Relaxed structures from a DFT study of interstitial H in amorphous In-Ga-Zn oxide (In:Ga:Zn = 1:2:1)

They can include metastable forms and reference structures, such as a clean host or a free molecule. Learned potentials proposed many of the starting structures, and made any amorphous part.

A periodic cell (Ga36HIn18O99Zn18, charge -1), relaxed in HSE06:
172
Lattice="12.8322 0 0 0 12.8322 0 0 0 12.8322" pbc="T T T"
Ga 2.248 12.145 0.008
Zn 2.178 2.288 0.117
O 6.89 7.959 0.18
O 11.855 9.089 0.355
O 9.541 7.013 0.541
O 8.78 10.178 0.484
O 7.756 12.594 0.524
O 5.901 10.289 0.57
O 10.635 12.524 0.58
O 4.552 0.151 0.747
O 12.487 6.335 0.807
O 4.407 7.966 0.768
O 6.427 2.674 0.971
Ga 10.153 2.797 0.969
O 4.348 5.223 1.052
O 2.961 10.742 1.129
O 1.577 3.711 1.171
O 1.653 7.795 1.219
In 12.481 0.158 1.387
O 1.685 0.654 1.411
Ga 7.4 9.35 1.404
O 11.825 2.221 1.453
Ga 4.677 11.318 1.525
Ga 9.206 11.831 1.541
O 7.353 5.46 1.584
Zn 5.122 1.584 1.975
In 5.636 6.73 1.955
Ga 2.232 9.332 2.061
Ga 11.806 9.506 2.124
Ga 0.112 3.464 2.22
Ga 7.361 3.711 2.183
Zn 3.201 4.228 2.293
Zn 8.882 6.54 2.321
O 9.033 2.941 2.429
O 7.376 8.002 2.746
O 10.569 10.789 2.666
In 0.321 6.613 2.775
O 3.747 2.504 2.91
O 0.648 9.904 2.878
O 7.545 10.565 2.948
O 8.716 0.191 2.964
O 11.498 7.978 3.115
Zn 2.207 1.368 3.151
O 12.169 4.806 3.164
O 4.821 11.111 3.37
O 12.299 0.034 3.462
O 2.086 5.409 3.455
O 3.28 8.721 3.461
O 5.95 0.775 3.703
O 0.702 2.56 3.847
O 6.55 3.727 3.817
O 4.897 6.166 3.81
Ga 7.256 12.23 3.779
Ga 9.304 1.615 4.011
O 9.595 6.077 4.005
Ga 7.582 9.162 4.219
Ga 11.197 11.569 4.247
Zn 3.065 6.905 4.325
Ga 10.409 7.637 4.549
O 10.754 2.612 4.576
Zn 10.729 4.586 4.575
Ga 4.406 9.575 4.602
Ga 12.172 1.442 4.672
O 2.37 0.337 4.775
Zn 0.553 9.345 4.82
In 4.312 12.598 4.823
Ga 5.92 5.137 4.901
O 0.896 7.386 4.9
In 1.281 4.258 5.034
O 10.235 0.077 5.085
Ga 6.225 2.2 5.065
O 9.124 8.865 5.071
O 6.096 9.097 5.278
O 8.038 1.894 5.352
O 11.806 10.371 5.451
O 7.435 11.735 5.522
O 4.094 10.813 5.929
O 12.433 5.012 5.99
O 3.849 7.967 5.979
O 5.608 3.725 6.08
O 6.647 6.394 6.062
O 5.066 1.09 6.195
O 11.145 7.564 6.207
O 12.721 0.919 6.337
O 2.73 5.355 6.339
Ga 1.729 0.941 6.43
O 2.079 2.776 6.439
Ga 12.778 6.802 6.526
O 9.464 4.492 6.573
O 1.325 9.861 6.603
In 9.123 12.323 6.703
Ga 5.575 7.731 6.769
Zn 8.93 2.712 6.944
Zn 9.694 8.85 7.001
Zn 6.715 10.6 6.956
Zn 8.224 5.892 7.139
Ga 2.837 7.022 7.235
Ga 2.793 10.702 7.215
Zn 11.15 4.567 7.5
O 2.503 12.5 7.526
Ga 2.855 3.979 7.55
In 12.47 10.464 7.592
O 8.639 10.509 7.673
Ga 5.939 3.633 7.885
O 1.176 7.119 7.925
Ga 5.187 0.668 7.999
O 9.286 1.136 7.97
O 10.98 11.882 7.962
O 6.267 8.916 8.056
O 4.401 6.86 8.223
O 8.696 7.511 8.172
In 11.618 0.95 8.348
O 6.569 1.943 8.255
O 5.862 11.811 8.283
O 11.702 3.023 8.447
O 7.112 4.864 8.462
O 11.101 9.167 8.516
O 4.294 3.758 8.602
O 11.71 6.062 8.577
O 3.326 9.915 8.806
O 0.875 1.356 8.958
O 1.821 4.302 9.128
Zn 5.194 10.234 9.273
O 4.031 0.954 9.404
Ga 0.47 3.04 9.4
In 9.856 10.686 9.409
In 10.382 7.348 9.545
Ga 7.5 8.369 9.488
O 0.601 11.253 9.453
O 9.05 3.232 9.705
In 2.17 12.741 9.675
In 7.928 1.424 9.828
In 0.416 5.926 9.954
Ga 4.811 6.877 9.992
H 5.863 12.23 9.994
Ga 7.967 4.665 10.052
Zn 3.505 3.958 10.36
O 6.591 7.027 10.362
O 11.265 1.09 10.493
O 9.099 8.911 10.481
Ga 2.613 9.612 10.523
O 9.192 5.925 10.62
O 8.819 12.214 10.57
O 6.46 9.674 10.717
O 12.632 3.974 10.829
In 10.716 3.128 10.894
O 4.029 8.402 10.957
O 5.704 12.186 10.958
O 4.156 5.612 11.105
O 11.681 7.035 11.246
Ga 12.827 10.77 11.167
O 11.001 10.933 11.166
O 2.903 11.293 11.191
O 0.973 9.181 11.26
In 4.55 0.98 11.475
O 1.517 6.633 11.512
Ga 10.308 0.018 11.627
O 7.04 4.54 11.645
O 2.388 0.855 11.688
In 7.356 11.265 11.848
O 3.982 2.933 11.939
In 7.884 6.354 12.235
Ga 5.42 8.82 12.206
Zn 10.159 9.266 12.243
O 9.514 1.852 12.348
Zn 7.532 1.546 12.545
Ga 0.309 7.775 12.51
Zn 5.409 4.112 12.58
O 10.414 4.285 12.719
Ga 10.97 6.029 12.717
In 3.126 6.562 12.745
O 0.443 11.761 12.656

A periodic cell (Ga36HIn18O99Zn18, charge -1), relaxed in r2SCAN:
172
Lattice="12.8322 0 0 0 12.8322 0 0 0 12.8322" pbc="T T T"
Zn 7.591 1.442 0.138
Zn 2.241 2.259 0.082
O 6.814 7.973 0.136
O 11.833 9.1 0.288
O 7.856 12.406 0.363
O 9.5 7.02 0.461
O 5.836 10.324 0.562
O 10.622 12.524 0.573
O 8.933 9.997 0.711
O 12.441 6.321 0.751
O 4.335 8.009 0.805
O 4.497 0.135 0.869
Ga 10.152 2.807 0.928
O 6.376 2.682 1.049
O 1.591 3.68 1.141
O 4.322 5.23 1.061
O 2.915 10.714 1.139
O 1.602 7.767 1.208
Ga 7.354 9.385 1.337
In 12.477 0.149 1.351
O 1.685 0.659 1.395
O 11.806 2.216 1.435
O 7.324 5.484 1.524
Ga 9.234 11.695 1.511
Ga 4.619 11.289 1.594
Zn 5.008 1.615 2.013
In 5.593 6.768 1.968
Ga 2.202 9.295 2.06
Ga 11.78 9.485 2.069
Ga 0.111 3.464 2.183
Ga 7.338 3.765 2.193
Zn 3.176 4.234 2.296
Zn 8.858 6.602 2.257
O 9.014 2.949 2.386
In 0.273 6.593 2.735
O 7.314 8.007 2.712
O 10.626 10.804 2.671
O 8.647 0.19 2.826
O 0.61 9.863 2.88
O 7.467 10.575 2.924
O 3.694 2.542 3.022
Zn 2.159 1.351 3.15
O 12.076 4.791 3.079
O 11.448 7.957 3.065
O 2.025 5.396 3.433
O 4.768 11.057 3.423
O 12.367 0.061 3.45
O 3.222 8.689 3.483
O 5.892 0.764 3.685
Ga 7.224 12.241 3.733
O 0.656 2.574 3.841
O 6.533 3.756 3.82
O 4.824 6.157 3.816
Ga 9.273 1.588 3.882
O 9.526 6.089 3.949
Ga 7.534 9.171 4.179
Ga 11.288 11.572 4.215
Zn 2.992 6.886 4.331
Zn 10.7 4.619 4.524
Ga 10.355 7.642 4.507
O 10.659 2.621 4.63
Ga 4.354 9.536 4.635
Ga 12.118 1.463 4.659
O 2.32 0.314 4.772
Zn 0.514 9.299 4.822
In 4.272 12.574 4.836
Ga 5.859 5.134 4.904
O 0.86 7.351 4.918
O 10.24 0.081 4.957
Ga 6.17 2.185 5.032
In 1.288 4.236 5.05
O 9.087 8.886 5.034
O 7.996 1.855 5.223
O 6.075 9.095 5.293
O 11.8 10.381 5.467
O 7.44 11.732 5.47
O 12.402 4.987 5.96
O 6.621 6.387 6.042
O 3.823 7.958 5.99
O 4.056 10.788 5.962
O 5.563 3.698 6.074
O 5.039 1.075 6.2
O 11.1 7.572 6.17
O 12.68 0.941 6.328
O 2.749 5.33 6.332
Ga 1.698 0.921 6.427
O 2.074 2.751 6.457
O 9.492 4.556 6.466
Ga 12.715 6.777 6.544
Zn 9.099 2.72 6.579
O 1.282 9.762 6.622
In 9.176 12.253 6.588
Ga 5.553 7.71 6.776
Zn 6.692 10.565 6.873
Zn 9.662 8.841 6.97
Zn 8.219 5.897 7.076
Ga 2.814 7.001 7.241
Ga 2.732 10.654 7.213
Ga 2.909 3.948 7.545
Zn 11.135 4.534 7.476
O 2.386 12.441 7.53
In 12.443 10.447 7.616
O 8.608 10.488 7.621
O 9.407 1.199 7.712
Ga 5.972 3.566 7.863
O 1.152 7.078 7.941
O 10.932 11.87 7.947
Ga 5.215 0.6 7.997
O 6.226 8.908 8.05
O 8.651 7.5 8.134
O 6.604 1.87 8.218
O 4.38 6.811 8.228
O 5.901 11.761 8.21
In 11.642 0.937 8.322
O 7.115 4.85 8.396
O 11.694 3.037 8.478
O 11.679 6.072 8.498
O 11.045 9.167 8.522
O 4.333 3.68 8.616
O 3.278 9.866 8.8
O 0.861 1.353 8.981
O 1.862 4.294 9.117
Zn 5.133 10.297 9.198
O 4.035 0.86 9.373
Ga 0.497 3.054 9.396
In 9.75 10.7 9.404
In 8.18 1.347 9.483
In 10.339 7.351 9.506
Ga 7.439 8.382 9.455
O 0.523 11.271 9.481
O 9.029 3.224 9.697
In 2.152 12.705 9.694
In 0.417 5.951 9.887
Ga 7.958 4.681 9.987
Ga 4.77 6.834 10.004
O 6.561 7.027 10.346
O 11.1 1.068 10.438
Zn 3.52 3.861 10.371
O 8.663 12.355 10.439
O 9.005 8.909 10.451
Ga 2.578 9.568 10.527
O 9.171 5.912 10.6
O 6.279 9.769 10.707
In 10.73 3.135 10.847
O 12.646 3.998 10.821
O 3.941 8.306 10.996
O 6.798 1.865 11.122
O 4.152 5.54 11.121
H 6.869 2.845 11.236
O 11.652 7.03 11.183
O 0.909 9.181 11.223
Ga 12.715 10.756 11.183
O 10.869 10.961 11.165
O 2.986 11.231 11.195
In 4.684 0.838 11.409
O 1.494 6.639 11.477
Ga 10.145 0.027 11.65
O 6.975 4.497 11.571
In 6.687 11.707 11.598
O 2.418 0.803 11.664
O 4.007 2.834 11.936
In 7.806 6.352 12.197
Ga 5.337 8.862 12.209
Zn 10.061 9.21 12.228
O 9.442 1.838 12.35
Ga 0.271 7.768 12.468
Zn 5.328 4.122 12.586
Ga 10.928 6.024 12.649
O 0.444 11.746 12.629
O 10.376 4.276 12.659
In 3.098 6.575 12.727
Ga 2.264 12.123 12.828

A periodic cell (Ga36HIn18O99Zn18, charge -1), relaxed in HSE06:
172
Lattice="12.8322 0 0 0 12.8322 0 0 0 12.8322" pbc="T T T"
Zn 7.594 1.443 0.117
Zn 2.252 2.248 0.088
O 6.83 7.987 0.13
O 11.829 9.103 0.296
O 7.878 12.404 0.333
O 9.479 6.972 0.491
O 5.832 10.322 0.58
O 10.629 12.52 0.558
O 8.934 9.994 0.736
O 12.439 6.34 0.762
O 4.355 7.987 0.785
O 4.491 0.124 0.885
Ga 10.155 2.816 0.936
O 4.299 5.235 1.047
O 6.38 2.673 1.053
O 1.574 3.666 1.139
O 2.909 10.708 1.137
O 1.609 7.771 1.204
In 12.473 0.153 1.345
Ga 7.348 9.386 1.346
O 1.671 0.652 1.388
O 11.798 2.212 1.451
O 7.288 5.472 1.542
Ga 9.244 11.7 1.501
Ga 4.608 11.283 1.603
Zn 5.02 1.597 2.023
In 5.575 6.754 1.968
Ga 2.196 9.294 2.063
Ga 11.783 9.482 2.075
Ga 0.108 3.458 2.19
Ga 7.325 3.754 2.203
Zn 3.158 4.235 2.284
Zn 8.816 6.585 2.276
O 9.004 2.943 2.38
In 0.271 6.588 2.735
O 7.287 8.004 2.713
O 10.64 10.811 2.664
O 8.648 0.176 2.822
O 0.613 9.869 2.878
O 7.453 10.563 2.945
O 3.686 2.538 2.99
Zn 2.157 1.352 3.142
O 12.078 4.792 3.068
O 11.467 7.963 3.082
O 12.361 0.067 3.441
O 2.013 5.388 3.442
O 4.75 11.059 3.43
O 3.24 8.686 3.467
O 5.9 0.748 3.701
Ga 7.236 12.23 3.745
O 0.654 2.579 3.848
O 6.526 3.741 3.829
O 4.828 6.134 3.811
Ga 9.273 1.58 3.872
O 9.539 6.091 3.952
Ga 7.524 9.152 4.183
Ga 11.29 11.578 4.208
Zn 2.999 6.886 4.317
Zn 10.708 4.616 4.52
Ga 10.362 7.64 4.509
O 10.658 2.612 4.617
Ga 4.35 9.537 4.634
Ga 12.119 1.462 4.654
O 2.341 0.325 4.768
Zn 0.508 9.32 4.822
In 4.276 12.564 4.848
Ga 5.855 5.119 4.91
O 0.875 7.369 4.888
O 10.238 0.078 4.951
Ga 6.182 2.17 5.042
O 9.075 8.858 5.036
In 1.297 4.227 5.055
O 8.006 1.855 5.213
O 6.068 9.096 5.299
O 11.795 10.398 5.468
O 7.462 11.742 5.481
O 12.425 5.005 5.948
O 3.823 7.944 5.985
O 4.022 10.782 5.952
O 5.587 3.683 6.082
O 6.605 6.374 6.051
O 5.05 1.059 6.203
O 11.126 7.577 6.163
O 12.681 0.938 6.319
O 2.757 5.312 6.334
Ga 1.694 0.914 6.413
O 2.066 2.744 6.462
O 9.507 4.554 6.476
Ga 12.752 6.795 6.494
Zn 9.126 2.715 6.556
O 1.262 9.78 6.632
In 9.194 12.26 6.588
Ga 5.55 7.713 6.774
Zn 6.717 10.57 6.883
Zn 9.672 8.833 6.972
Zn 8.21 5.88 7.082
Ga 2.821 6.983 7.235
Ga 2.718 10.658 7.221
Zn 11.158 4.567 7.475
O 2.372 12.444 7.529
Ga 2.899 3.936 7.551
In 12.434 10.45 7.624
O 8.632 10.501 7.614
O 9.407 1.198 7.711
Ga 5.972 3.555 7.873
O 1.154 7.061 7.91
Ga 5.22 0.59 8.001
O 6.243 8.902 8.05
O 10.942 11.882 7.953
O 8.667 7.488 8.136
O 6.602 1.861 8.233
O 4.379 6.829 8.229
O 5.886 11.748 8.201
In 11.641 0.943 8.323
O 11.71 3.032 8.432
O 7.125 4.825 8.411
O 11.673 6.071 8.549
O 11.041 9.177 8.525
O 4.33 3.677 8.608
O 3.271 9.869 8.8
O 0.841 1.34 9.008
O 1.855 4.284 9.115
Zn 5.133 10.285 9.198
O 4.03 0.845 9.366
Ga 0.487 3.052 9.373
Ga 7.457 8.365 9.439
In 9.749 10.713 9.396
In 8.191 1.363 9.479
In 10.344 7.361 9.521
O 0.529 11.265 9.478
O 9.042 3.229 9.726
In 2.148 12.707 9.693
In 0.401 5.937 9.91
Ga 7.967 4.683 10.003
Ga 4.764 6.857 10.004
O 6.549 7.055 10.349
O 11.088 1.08 10.433
Zn 3.53 3.88 10.366
O 9.002 8.93 10.432
O 8.668 12.373 10.425
Ga 2.571 9.574 10.525
O 9.148 5.942 10.605
O 6.265 9.799 10.726
O 12.636 3.986 10.799
In 10.736 3.128 10.866
O 3.941 8.323 10.996
O 6.812 1.885 11.113
O 4.138 5.563 11.107
H 6.88 2.859 11.23
O 11.639 7.032 11.203
O 0.905 9.185 11.224
Ga 12.723 10.765 11.177
O 10.874 10.965 11.15
O 2.965 11.234 11.188
In 4.676 0.839 11.395
O 1.483 6.64 11.478
Ga 10.132 0.04 11.645
O 6.971 4.521 11.578
In 6.662 11.721 11.612
O 2.433 0.795 11.664
O 4.012 2.832 11.921
In 7.8 6.366 12.201
Ga 5.351 8.868 12.206
Zn 10.069 9.281 12.217
O 9.454 1.844 12.363
Ga 0.265 7.774 12.472
Zn 5.328 4.11 12.6
O 0.44 11.757 12.621
O 10.412 4.27 12.662
Ga 10.924 6.031 12.671
In 3.098 6.588 12.71
Ga 2.259 12.12 12.825
